Relaxed surfaces of Cu3Ag (P4/nmm)

Miller indices refer to the conventional cell with roughly a = 2.8 Å, c = 14.1 Å. A slab's termination, or an adsorbate's site, needn't be the most stable one. Unless it was free, the lattice is the bulk crystal's, which may come from another functional.

A (001) slab (2 Ag and 6 Cu atoms), relaxed in r2SCAN+rVV10:
8
Lattice="2.7719 0 0 0 2.7719 0 0 0 25.5105" pbc="T T F"
Ag 2.079 2.079 7.203
Cu 0.693 0.693 9.024
Cu 2.079 2.079 10.527
Cu 0.693 0.693 12.009
Cu 2.079 2.079 13.501
Cu 0.693 0.693 14.983
Cu 2.079 2.079 16.486
Ag 0.693 0.693 18.308
